Relaxed structures: amorphous As29Ge16Si13Te42

A learned potential made each cell by melting and quenching, and DFT then relaxed it at 0 K.

A cell of the glass, with its volume free (As28Ge16Si13Te41), relaxed in r2SCAN+rVV10:
98
Lattice="14.5219 0 0 0 14.5219 0 0 0 14.5219" pbc="T T T"
As 4.256 11.843 0.267
Ge 5.348 9.531 0.524
As 1.873 11.277 0.873
Te 12.891 1.441 1.144
Te 4.637 0.446 1.248
As 10.508 2.593 1.185
Si 2.66 3.534 1.425
Si 10.85 4.929 1.424
Te 8.486 5.773 1.531
Te 5.065 4.404 1.569
Te 3.427 8.182 1.681
Te 0.654 5.044 1.866
Te 13.379 10.876 2.131
Si 7.797 11.864 2.05
As 7.169 9.532 2.199
As 14.093 8.313 2.35
Te 10.125 12.379 2.637
Te 2.261 1.506 2.859
Te 11.643 8.002 3.225
As 2.316 11.903 3.242
As 12.105 5.417 3.404
Si 3.512 9.862 3.531
Si 10.49 2.341 3.597
Ge 12.816 1.622 3.76
As 6.298 12.592 3.808
As 8.679 0.821 3.95
As 5.78 10.209 4.148
As 0.204 11.079 4.387
Te 0.314 3.109 4.559
Te 13.223 13.728 4.666
Te 10.064 4.496 4.841
As 0.183 8.57 4.781
As 5.441 1.204 5.519
Te 7.063 6.721 5.544
Te 2.721 8.511 5.469
As 7.613 2.45 5.576
Si 7.934 12.29 5.573
Te 9.047 10.044 5.696
Te 3.438 4.749 5.824
As 9.565 14.009 5.831
Ge 6.642 9.152 6.547
Te 2.041 0.863 6.789
Si 3.962 2.511 6.819
Si 5.467 5.623 7.128
Te 13.777 5.224 7.258
Ge 13.992 13.734 7.298
Si 6.289 0.174 7.497
As 8.476 1.081 7.46
Te 6.37 12.206 7.601
Te 12.047 1.051 7.849
Te 12.955 11.22 7.87
As 6.656 3.828 8.223
Te 1.416 8.338 8.705
Te 2.87 11.618 8.688
Ge 3.03 14.217 8.921
As 14.315 3.332 8.965
As 4.524 2.917 9.103
Te 4.737 6.897 9.237
Ge 7.983 9.231 9.278
As 12.681 6.474 9.366
As 11.063 12.428 9.481
As 5.237 0.606 9.584
Ge 0.504 10.7 9.628
Te 10.212 3.601 10.001
Si 10.919 1.204 10.101
Ge 6.794 5.49 10.067
Te 8.987 6.89 10.149
As 1.505 4.664 10.345
Si 0.319 6.768 10.326
Ge 9.852 10.51 10.539
As 12.679 4.306 10.608
Te 1.319 0.486 10.736
Te 8.941 14.237 10.782
Te 11.958 9.158 11.342
Te 6.448 9.841 11.433
Ge 12.251 12.803 11.695
Te 12.408 0.918 12.132
Te 3.805 12.028 12.193
Te 6.815 3.912 12.287
As 0.579 3.67 12.396
Te 14.516 11.652 12.455
Te 0.48 7.906 12.599
Te 3.9 6.805 12.749
Ge 8.82 11.002 12.825
Si 2.374 14.024 12.831
As 4.122 1.059 13.284
Ge 6.218 7.978 13.274
Ge 8.399 6.563 13.355
Ge 9.64 0.142 13.466
As 2.825 3.179 13.581
Si 4.766 4.63 13.572
Te 11.922 5.862 13.769
Ge 0.114 5.633 13.87
Ge 12.048 8.711 14.009
Te 11.068 12.375 13.991
Te 7.309 12.851 14.195
As 0.735 13.344 14.43
Te 9.346 8.999 14.467

A cell of the glass, with its volume free (As30Ge16Si13Te43), relaxed in r2SCAN+rVV10:
102
Lattice="14.674 0 0 0 14.674 0 0 0 14.674" pbc="T T T"
As 3.641 9.47 0.152
Ge 11.386 8.707 0.413
Te 9.052 2.169 0.464
Te 14.597 5.292 0.48
Te 6.298 5.749 0.68
Ge 13.904 11.454 0.829
As 2.054 1.364 0.873
Te 5.863 13.964 0.951
As 12.666 2.308 1.31
Te 11.941 14.442 1.322
Si 6.708 9.903 1.44
Te 0.065 9.025 1.599
Te 10.677 5.65 1.922
Ge 7.307 1.141 2.119
Ge 3.808 0.251 2.191
As 4.623 10.445 2.177
Te 3.908 6.129 2.292
As 10.558 3.072 2.445
As 1.7 3.1 2.621
As 5.781 2.954 2.731
As 13.508 12.967 2.879
Te 8.456 9.694 3.237
Te 2.202 13.119 3.201
Ge 14.046 2.621 3.315
As 11.585 11.59 3.696
As 8.297 14.199 3.711
As 7.493 6.436 3.932
As 4.734 1.294 4.196
Te 7.727 3.785 4.269
Te 1.249 5.955 4.418
Si 5.13 6.466 4.481
Te 13.392 4.818 4.602
As 2.597 2.283 4.769
As 5.295 12.218 4.813
Si 1.53 0.168 4.964
Te 13.749 0.679 5.06
Te 10.18 0.602 5.193
Si 7.129 10.689 5.158
As 4.217 8.57 5.254
Te 0.615 10.455 5.342
Si 12.803 10.652 5.526
Si 10.674 12.795 5.591
Si 7.024 13.623 5.643
As 4.787 4.571 5.896
Te 11.714 8.372 5.86
Te 8.232 6.909 6.428
As 8.555 12.033 6.495
Ge 0.209 8.072 6.649
Ge 2.595 5.365 6.703
As 6.034 9.304 6.788
As 4.397 11.247 6.925
As 12.245 12.166 7.309
Te 2.016 14.107 7.341
Ge 6.497 5.242 7.554
Te 2.877 7.859 7.561
Te 6.347 0.205 7.807
Te 8.086 3.157 7.803
Ge 3.249 1.854 7.891
Te 1.159 3.665 8.074
Si 11.779 8.683 8.416
As 10.619 10.755 8.517
Te 14.016 0.985 8.669
Ge 5.32 12.651 8.734
Te 9.639 14.386 8.862
Te 12.128 3.079 9.104
Te 14.137 8.738 9.232
Te 10.332 7.031 9.601
Te 5.353 5.748 9.828
Te 7.093 11.14 10.196
As 3.385 12.863 10.342
Ge 8.206 2.859 10.409
As 11.826 13.745 10.358
Te 3.214 0.853 10.575
Si 9.031 12.813 10.732
Ge 12.581 6.037 10.883
As 10.957 11.428 10.91
Ge 0.558 0.594 11.005
Ge 10.561 2.502 11.105
Te 1.412 5.731 11.225
Te 7.573 5.209 11.362
Te 1.907 9.654 11.606
Te 6.843 1.098 11.784
Te 14.611 12.816 11.767
As 11.037 0.409 12.357
Si 6.03 11.027 12.617
As 4.341 12.738 12.629
Te 12.777 8.219 12.694
As 8.729 14.167 12.69
Te 14.248 2.129 12.834
Te 11.231 4.442 12.801
As 5.247 8.814 13.001
As 2.197 7.488 13.088
Ge 1.257 4.076 13.226
Te 9.156 7.966 13.508
Si 2.69 11.197 13.476
Te 3.495 3.044 14.08
Si 0.073 7.614 14.159
As 0.976 12.769 14.2
Te 7.882 11.448 14.302
Ge 9.11 5.342 14.447
Te 11.563 11.317 14.385
Si 6.87 8.131 14.637

A cell of the glass, with its volume free (As28Ge16Si13Te41), relaxed in r2SCAN+rVV10:
98
Lattice="14.5744 0 0 0 14.5744 0 0 0 14.5744" pbc="T T T"
Ge 5.031 4.582 0.001
Ge 7.374 5.337 0.06
Si 1.775 11.513 0.091
Te 7.11 13.327 0.279
As 14.032 11.179 0.39
As 0.547 7.343 0.677
Te 10.467 10.859 0.82
Te 4.797 2.149 0.867
Te 8.98 3.473 0.947
Te 1.868 13.913 0.928
Ge 2.255 2.855 1.08
Te 3.285 9.945 1.223
Te 7.298 7.627 1.301
Te 10.895 6.996 1.358
Te 12.717 3.583 1.532
As 4.08 6.355 1.506
Ge 13.296 6.167 1.939
Ge 13.994 14.074 2.036
Te 2.283 4.906 2.726
Ge 7.875 12.781 2.743
Te 0.166 2.123 2.754
Te 1.105 8.485 2.961
Te 6.003 6.091 3.294
As 7 10.611 3.673
Te 10.19 13.668 3.656
Te 6.051 14.357 3.804
As 14.062 6.579 4.231
Te 12.467 10.541 4.161
As 3.124 11.815 4.422
Te 7.678 2.682 4.736
Te 3.098 1.932 4.827
Si 5.462 12.086 4.833
Te 12.175 8.007 5.223
Ge 4.243 4.338 5.282
As 3.042 9.514 5.371
Te 0.089 13.976 5.354
Ge 9.439 0.799 5.473
Te 9.155 4.946 5.455
Te 8.819 10.263 5.499
Te 11.745 1.792 6.072
Ge 13.923 11.537 6.058
Te 2.383 6.064 6.341
Ge 2.375 13.235 6.392
As 3.969 0.481 6.826
Ge 1.229 10.15 6.911
As 5.005 9.412 6.967
Si 10.357 3.565 7.186
As 5.415 11.856 7.19
As 7.91 0.64 7.459
Ge 7.705 11.208 7.633
Te 4.914 3.637 7.998
As 0.916 3.106 8.094
As 12.75 12.391 8.066
Te 0.203 8.22 8.34
Si 2.975 1.976 8.387
Te 11.291 10.211 8.351
As 2.173 11.805 8.42
Te 11.846 5.053 8.555
Si 3.32 5.575 8.605
As 8.817 2.565 8.749
Te 8.984 13.183 8.958
As 3.81 9.053 9.116
As 5.066 6.949 9.364
Te 7.94 9.487 9.541
Si 0.079 11.878 9.549
As 10.661 1.355 9.899
Te 14.284 1.722 9.98
As 1.486 4.905 9.99
Si 12.214 3.162 10.216
As 5.191 12.534 10.385
As 0.037 9.693 10.513
Ge 5.579 10.061 10.488
Te 3.365 1.263 10.762
Ge 12.136 10.02 10.8
Si 7.346 13.253 11.055
As 0.76 13.152 11.512
Si 2.724 3.601 11.625
Si 4.372 6.772 11.648
As 11.747 12.327 11.592
Te 7.024 1.088 11.671
Te 1.977 7.082 11.991
Te 10.641 8.277 12.02
Ge 9.578 1.368 12.139
As 4.903 4.474 12.131
Te 8.268 5.595 12.196
As 2.282 11.35 12.32
Te 12.274 4.22 12.513
Te 5.755 8.663 12.72
Te 4.344 12.865 12.838
As 7.999 11.748 12.857
Ge 9.775 3.645 13.03
Si 13.586 12.577 13.027
Te 0.965 3.176 13.406
Si 10.205 12.376 13.357
As 13.883 9.004 13.839
Te 12.965 0.304 13.976
As 10.301 0.049 14.172
Si 11.564 8.795 14.324

A cell of the glass, with its volume free (As30Ge16Si13Te43), relaxed in r2SCAN+rVV10:
102
Lattice="14.6191 0 0 0 14.6191 0 0 0 14.6191" pbc="T T T"
Ge 14.326 5.722 0.101
Te 10.816 7.879 0.358
Si 11.485 10.315 0.358
As 13.864 10.53 0.404
As 3.688 12.978 0.443
Te 1.777 1.623 0.651
As 5.436 7.992 0.981
Te 2.536 10.721 1.112
Ge 14.183 0.365 1.356
As 6.941 11.633 1.351
Ge 0.97 4.037 1.464
Si 12.942 7.153 1.526
Te 8.079 1.253 1.635
As 5.48 0.772 1.692
Te 12.551 2.328 1.906
Te 3.351 4.963 2.091
As 14.519 8.809 2.068
As 3.258 7.591 2.231
Te 10.625 11.842 2.222
As 5.186 13.052 2.437
As 6.065 9.667 2.726
Te 10.257 4.917 2.844
Te 6.739 5.091 3.25
Ge 14.48 3.277 3.503
Si 12.279 6.259 3.537
Te 0.018 13.453 3.522
Te 8.428 8.881 3.829
Te 4.746 1.797 3.98
Ge 12.567 11.874 3.991
Si 8.663 6.377 4.216
Ge 13.678 9.687 4.18
Te 10.811 0.691 4.42
As 4.339 7.743 4.516
Te 1.847 1.851 4.646
Te 3.121 11.425 4.718
Te 7.514 12.892 4.686
As 13.809 5.173 4.928
As 4.793 5.357 4.975
Te 11.77 8.179 5.146
Ge 1.154 9.913 5.645
Si 9.627 13.676 5.909
Te 2.21 7.487 6.207
Ge 11.764 4.679 6.308
Te 11.325 11.819 6.33
Ge 10.789 2.417 6.405
Te 8.372 3.469 6.464
As 9.487 5.855 6.475
Te 14.198 1.951 6.654
Te 6.227 6.54 6.917
As 4.473 10.833 6.918
Ge 6.247 12.589 6.935
As 14.321 13.952 7.145
As 2.208 14.253 7.227
Te 5.335 0.353 7.699
As 8.72 0.169 7.789
Te 3.136 3.743 7.926
Te 0.618 10.73 8.056
Si 2.793 12.095 8.079
Te 8.081 9.267 8.433
As 8.216 12.158 8.413
Te 11.032 1.078 8.635
Te 12.668 5.376 8.647
Si 4.727 5.527 8.658
Ge 3.231 7.408 8.956
Ge 13.797 2.987 9.257
As 2.103 0.204 9.693
Ge 1.328 4.379 9.792
Te 14.202 14.034 9.806
Te 7.901 2.883 9.893
Si 5.296 13.833 9.949
Te 4.797 9.21 10.052
As 1.192 6.877 10.246
As 3.248 12.692 10.349
Ge 6.09 4.695 10.505
Si 9.209 9.066 10.618
As 7.091 12.384 10.6
Te 9.622 6.557 10.817
Te 11.219 10.661 10.822
As 8.877 14.007 11.268
Si 7.633 1.346 11.93
Te 1.168 10.666 11.904
Ge 4.636 3.366 12.008
Te 5.141 0.702 12.069
Te 2.1 3.374 12.139
Te 7.23 6.364 12.184
As 2.651 6.787 12.243
Ge 3.285 9.147 12.193
As 10.783 1.797 12.44
Te 13.339 2.47 12.426
Te 13.041 5.214 12.484
Te 8.161 9.652 12.924
As 14.155 8.958 13.073
Si 10.245 11.141 13.123
As 9.179 13.211 13.622
Te 9.903 3.852 13.789
Te 13.287 13.775 13.756
As 5.567 11.762 13.881
Si 7.829 2.445 14.023
As 1.291 7.52 14.13
Si 4.369 9.744 14.307
As 10.941 0.193 14.359
Te 5.661 3.729 14.381

A cell of the glass, with its volume free (As28Ge16Si13Te41), relaxed in r2SCAN+rVV10:
98
Lattice="14.5435 0 0 0 14.5435 0 0 0 14.5435" pbc="T T T"
Ge 2.238 0.474 0.477
As 6.583 7.982 0.638
Te 12.742 7.18 0.789
Te 0.176 10.955 0.763
Ge 2.335 2.921 0.874
As 14.376 0.336 1.018
Te 2.799 7.282 1.015
Te 12.265 3.625 1.079
Si 4.478 3.968 1.083
Ge 4.633 9.37 1.28
Te 10.48 10.735 1.369
Te 3.763 13.221 1.576
Ge 12.773 9.504 1.749
Si 7.466 4.741 1.755
Te 10.336 0.367 1.996
Te 6.246 2.569 2.233
As 14.192 12.858 2.447
Ge 11.648 12.729 2.554
Te 9.728 5.207 2.725
As 4.017 5.685 2.71
As 6.337 6.628 2.691
Ge 13.733 2.141 2.767
As 1.067 3.848 2.754
Te 5.546 10.578 3.264
Te 7.397 13.351 3.548
Ge 3.389 13.29 4.18
As 10.087 1.586 4.299
As 2.855 2.928 4.267
Te 13.438 9.508 4.294
Te 1.636 0.661 4.615
As 9.224 8.34 4.86
Si 8.923 5.976 5.031
As 12.424 5.946 5.083
Te 1.909 11.472 5.234
Te 11.301 12.335 5.158
As 12.336 1.76 5.348
Si 5.533 13.549 5.29
Ge 9.226 14.067 5.315
Si 11.584 8.163 5.41
As 13.438 14.051 5.445
As 6.778 5.084 5.497
Ge 3.874 9.604 5.556
As 1.976 6.261 5.869
Si 2.196 3.934 6.343
As 8.143 11.064 6.285
Te 5.695 1.032 6.58
Te 10.552 4.986 6.686
Ge 14.244 5.777 6.74
Te 5.728 7.258 6.684
Te 5.523 11.429 6.827
As 14.519 3.285 7.043
As 8.74 8.823 7.306
Te 10.935 1.827 7.785
Te 11.362 8.977 7.801
Te 8.552 13.298 7.782
As 3.948 3.424 7.896
Te 7.392 4.033 7.898
Ge 14.112 14.043 7.905
Ge 2.385 6.891 8.233
Te 3.522 9.169 8.442
Te 2.158 14.07 8.438
As 11.285 12.444 8.525
Te 13.971 11.544 8.793
Si 5.979 5.94 8.862
Te 14.377 7.125 8.948
As 12.168 0.141 9.304
Ge 2.593 1.935 9.312
Te 0.281 3.115 9.614
As 3.739 5.27 9.56
Te 5.189 12.388 10.459
As 9.586 5.583 10.599
Te 8.845 10.213 10.746
Te 8.793 3.075 10.753
Te 7.243 6.892 10.836
Si 10.581 12.049 10.8
Si 14.254 12.23 11.293
Te 3.976 1.544 11.496
As 0.288 0.003 11.611
Te 9.059 13.964 11.579
Te 12.617 4.816 11.684
Te 12.477 9.079 11.678
Si 7.366 12.068 11.723
Te 1.53 10.557 11.83
Te 4.445 8.562 12.057
Si 3.395 12.209 12.286
As 12.256 11.572 12.456
Si 2.451 14.404 12.653
As 10.48 5.692 12.91
Te 1.351 4.001 13.262
As 13.191 0.528 13.393
As 5.173 4.679 13.444
Te 8.263 2.529 13.461
Ge 13.485 3.056 13.459
Ge 10.829 8.123 13.629
Ge 4.605 10.675 13.729
As 7.604 4.995 13.93
Si 4.839 6.958 13.954
Te 6.967 11.724 14.15

A cell of the glass, with its volume free (As30Ge16Si13Te43), relaxed in r2SCAN+rVV10:
102
Lattice="14.6727 0 0 0 14.6727 0 0 0 14.6727" pbc="T T T"
As 4.285 2.724 0.291
Te 1.14 10.739 0.328
Te 4.835 12.452 0.273
Ge 6.024 10.057 0.907
Si 13.989 9.13 1.307
Te 11.298 4.956 1.449
Ge 10.373 10.039 1.613
Te 0.239 6.813 1.736
Te 2.212 0.114 1.886
Ge 13.285 1.512 1.857
Ge 2.665 7.714 2.13
Te 10.69 13.383 2.092
Te 10.688 1.503 2.206
Te 4.533 5.954 2.328
Ge 4.079 1.755 2.554
Te 9.365 7.839 2.893
Ge 1.286 11.235 3.028
Te 6.769 11.283 3.19
Te 14.352 3.511 3.276
Te 6.354 0.719 3.356
Te 13.475 10.298 3.458
Te 7.239 5.008 3.87
Te 3.068 9.499 3.921
Te 13.715 14.263 3.877
As 3.274 3.55 4.066
Ge 8.912 13.178 4.123
Ge 1.703 13.561 4.192
Ge 8.255 9.54 4.472
Si 14.598 1.746 5.045
Te 9.48 3.718 4.955
Si 5.406 3.784 5.171
Te 12.883 5.903 5.168
Te 10.195 11.126 5.255
Te 2.348 1.601 5.822
As 5.918 1.567 5.81
As 6.999 8.537 6.381
Ge 8.243 2.033 6.49
Te 6.76 13.086 6.502
Te 12.054 8.239 6.58
Te 4.242 11.528 6.628
As 13.875 12.151 6.731
Te 9.541 14.459 6.725
Te 12.848 2.019 6.847
As 8.798 6.838 6.872
Te 4.685 5.199 7.115
Si 13.337 4.475 7.21
As 0.84 10.308 7.201
As 1.013 7.189 7.752
As 8.151 10.167 7.887
As 0.742 13.774 7.926
Te 1.074 4.559 7.99
Ge 7.123 5.379 8.07
Si 2.293 11.94 8.191
Te 12.121 11.113 8.517
As 11.667 4.932 8.841
Te 3.243 8.081 8.839
Te 7.959 3.037 8.895
Si 12.283 7.226 8.892
Si 8.751 8.108 8.932
Ge 6.416 13.425 9.013
Si 14.319 10.06 9.255
Te 4.206 0.108 9.375
As 14.397 7.707 9.806
Te 6.438 10.845 9.86
As 14.165 13.545 10.01
Te 7.035 6.802 10.275
As 8.257 14.341 10.351
Te 10.746 8.421 10.521
As 2.672 11.278 10.468
As 13.135 4.076 10.682
As 8.885 11.98 10.677
As 0.7 0.762 11.065
As 11.78 1.99 11.128
As 0.336 11.442 11.096
As 4.497 5.037 11.267
Si 3.528 13.315 11.347
Ge 3.32 7.263 11.353
As 5.791 1.943 11.913
Te 2.297 3.658 11.852
As 9.979 4.98 12.183
Te 11.607 12.171 12.283
Si 6.814 14.503 12.275
As 5.488 12.529 12.428
Si 13.536 1.185 12.546
As 12.38 5.583 12.461
Te 1.084 7.48 12.723
Si 3.598 1.745 12.871
Te 4.794 8.786 12.934
As 2.136 14.496 12.861
As 10.351 2.656 13.013
Ge 9.114 12.142 13.126
As 5.712 5.382 13.434
As 6.53 3.063 14.038
Si 12.186 3.79 14.038
Te 12.837 13.925 14.036
Te 8.468 9.873 14.22
Te 8.385 14.359 14.243
As 14.229 2.599 14.355
Te 9.124 5.831 14.514
Ge 2.705 8.571 14.462
Te 12.031 8.788 14.521
Ge 3.466 5.122 14.627
